Relaxed structures: Y5Ir2Sb

One point defect at a time was put into Y5Ir2Sb: Y vacancy (3-fold site); Sb vacancy; Ir-on-Sb antisite. The perfect cell has 32 atoms. Its lattice was held, and the atoms relaxed.

Y5Ir2Sb (Fmmm), relaxed in r2SCAN:
{"group": "Fmmm", "cell": {"a": 10.984, "b": 10.984, "c": 13.454}, "sites": [["Ir", "8g", 0.1398, 0, 0.5], ["Ir", "8h", 0, 0.1393, 0], ["Sb", "8f", 0.25, 0.25, 0.25], ["Y", "8e", 0.25, 0.25, 0], ["Y", "16m", 0, 0.1574, 0.3657], ["Y", "16n", 0.1576, 0, 0.1345]]}

Y5Ir2Sb (Fmmm), relaxed in PBEsol:
{"group": "Fmmm", "cell": {"a": 10.859, "b": 10.859, "c": 13.28}, "sites": [["Ir", "8g", 0.1384, 0, 0.5], ["Ir", "8h", 0, 0.1379, 0], ["Sb", "8f", 0.25, 0.25, 0.25], ["Y", "8e", 0.25, 0.25, 0], ["Y", "16m", 0, 0.1584, 0.3648], ["Y", "16n", 0.1586, 0, 0.1355]]}

A neutral Y vacancy (3-fold site) in Y5Ir2Sb (Fmmm), 32-atom cell, relaxed in r2SCAN:
31
Lattice="-3.8834 3.8834 -6.7269 3.8834 -3.8834 -6.7269 -7.7668 -7.7668 0" pbc="T T T"
Y -5.105 -6.575 -11.686
Y -2.587 -1.178 -11.63
Sb -7.762 -7.725 -10.103
Sb -3.874 -3.893 -10.05
Y -2.657 -6.54 -8.654
Y -5.133 -9.016 -8.601
Y -6.454 -5.081 -8.485
Y -1.268 -2.657 -8.536
Y -5.21 -1.326 -8.51
Y -2.703 1.18 -8.536
Ir -0.973 -4.856 -6.877
Ir -2.882 -8.846 -6.836
Y -7.736 -7.753 -6.764
Ir -4.962 -6.766 -6.836
Ir -8.863 -4.98 -6.746
Ir -6.709 -2.826 -6.702
Ir 1.14 -2.744 -6.686
Ir -2.805 -1.102 -6.713
Ir -4.986 1.078 -6.713
Y -0.338 -7.583 -6.467
Y -3.7 -4.221 -6.467
Y -6.575 -5.105 -4.959
Y -5.132 -1.248 -4.988
Y -2.681 1.203 -4.966
Y -5.026 -8.909 -4.909
Y -1.178 -2.587 -4.903
Sb -7.725 -7.762 -3.376
Sb -3.893 -3.874 -3.323
Y -5.081 -6.454 -1.758
Y -2.657 -1.268 -1.809
Y -7.753 -7.736 -0.037

A neutral Y vacancy (3-fold site) in Y5Ir2Sb (Fmmm), 32-atom cell, relaxed in PBEsol:
31
Lattice="-3.8393 3.8393 -6.6401 3.8393 -3.8393 -6.6401 -7.6785 -7.6785 0" pbc="T T T"
Y -5.055 -6.49 -11.517
Y -2.565 -1.183 -11.47
Sb -7.675 -7.645 -9.971
Sb -3.833 -3.844 -9.922
Y -5.066 -8.905 -8.487
Y -2.616 -6.455 -8.529
Y -6.389 -5.036 -8.399
Y -1.245 -2.618 -8.436
Y -5.154 -1.315 -8.427
Y -2.671 1.168 -8.444
Ir -0.967 -4.806 -6.771
Ir -2.839 -8.734 -6.731
Y -7.649 -7.668 -6.67
Ir -4.894 -6.678 -6.731
Ir -8.758 -4.918 -6.661
Ir -6.641 -2.802 -6.617
Ir 1.117 -2.722 -6.6
Ir -2.792 -1.086 -6.631
Ir -4.925 1.047 -6.631
Y -0.27 -7.528 -6.423
Y -3.689 -4.109 -6.423
Y -6.49 -5.055 -4.877
Y -5.076 -1.237 -4.899
Y -2.644 1.196 -4.88
Y -4.972 -8.811 -4.828
Y -1.183 -2.565 -4.83
Sb -7.645 -7.675 -3.331
Sb -3.844 -3.833 -3.282
Y -5.036 -6.389 -1.759
Y -2.618 -1.245 -1.796
Y -7.668 -7.649 -0.03

A neutral Sb vacancy in Y5Ir2Sb (Fmmm), 32-atom cell, relaxed in r2SCAN:
{"group": "C222", "cell": {"a": 10.984, "b": 13.454, "c": 10.984}, "sites": [["Ir", "4k", 0.25, 0.25, 0.108], ["Ir", "4k", 0.25, 0.25, 0.391], ["Ir", "8l", 0.1084, 0.249, 0.7542], ["Sb", "2b", 0, 0.5, 0], ["Sb", "2c", 0, 0.5, 0.5], ["Sb", "2d", 0, 0, 0.5], ["Y", "4g", 0, 0.2554, 0], ["Y", "4h", 0, 0.2511, 0.5], ["Y", "8l", 0.0933, 0.385, 0.2509], ["Y", "8l", 0.0938, 0.1168, 0.2521], ["Y", "8l", 0.2495, 0.3845, 0.9065], ["Y", "8l", 0.2496, 0.1163, 0.5936]]}

A neutral Sb vacancy in Y5Ir2Sb (Fmmm), 32-atom cell, relaxed in PBEsol:
{"group": "C222", "cell": {"a": 10.859, "b": 13.28, "c": 10.859}, "sites": [["Ir", "4k", 0.25, 0.25, 0.1095], ["Ir", "4k", 0.25, 0.25, 0.3891], ["Ir", "8l", 0.1101, 0.2489, 0.7541], ["Sb", "2b", 0, 0.5, 0], ["Sb", "2c", 0, 0.5, 0.5], ["Sb", "2d", 0, 0, 0.5], ["Y", "4g", 0, 0.2552, 0], ["Y", "4h", 0, 0.2505, 0.5], ["Y", "8l", 0.0921, 0.3858, 0.2509], ["Y", "8l", 0.0929, 0.1157, 0.2516], ["Y", "8l", 0.2498, 0.1155, 0.5925], ["Y", "8l", 0.2498, 0.3855, 0.9077]]}

A neutral Ir-on-Sb antisite in Y5Ir2Sb (Fmmm), 32-atom cell, relaxed in r2SCAN:
{"group": "C222", "cell": {"a": 10.984, "b": 13.454, "c": 10.984}, "sites": [["Ir", "2a", 0, 0, 0], ["Ir", "4k", 0.25, 0.25, 0.1131], ["Ir", "4k", 0.25, 0.25, 0.3903], ["Ir", "8l", 0.1114, 0.2533, 0.7507], ["Sb", "2b", 0, 0.5, 0], ["Sb", "2c", 0, 0.5, 0.5], ["Sb", "2d", 0, 0, 0.5], ["Y", "4g", 0, 0.2636, 0], ["Y", "4h", 0, 0.2464, 0.5], ["Y", "8l", 0.084, 0.1148, 0.2362], ["Y", "8l", 0.0958, 0.3855, 0.2521], ["Y", "8l", 0.2332, 0.1128, 0.9141], ["Y", "8l", 0.2493, 0.1163, 0.5936]]}

A neutral Ir-on-Sb antisite in Y5Ir2Sb (Fmmm), 32-atom cell, relaxed in PBEsol:
{"group": "C222", "cell": {"a": 10.859, "b": 13.28, "c": 10.859}, "sites": [["Ir", "2a", 0, 0, 0], ["Ir", "4k", 0.25, 0.25, 0.1146], ["Ir", "4k", 0.25, 0.25, 0.3891], ["Ir", "8l", 0.1128, 0.2532, 0.7514], ["Sb", "2b", 0, 0.5, 0], ["Sb", "2c", 0, 0.5, 0.5], ["Sb", "2d", 0, 0, 0.5], ["Y", "4g", 0, 0.262, 0], ["Y", "4h", 0, 0.2472, 0.5], ["Y", "8l", 0.0835, 0.1137, 0.2369], ["Y", "8l", 0.0947, 0.3864, 0.2519], ["Y", "8l", 0.2339, 0.112, 0.9147], ["Y", "8l", 0.2492, 0.1153, 0.5927]]}
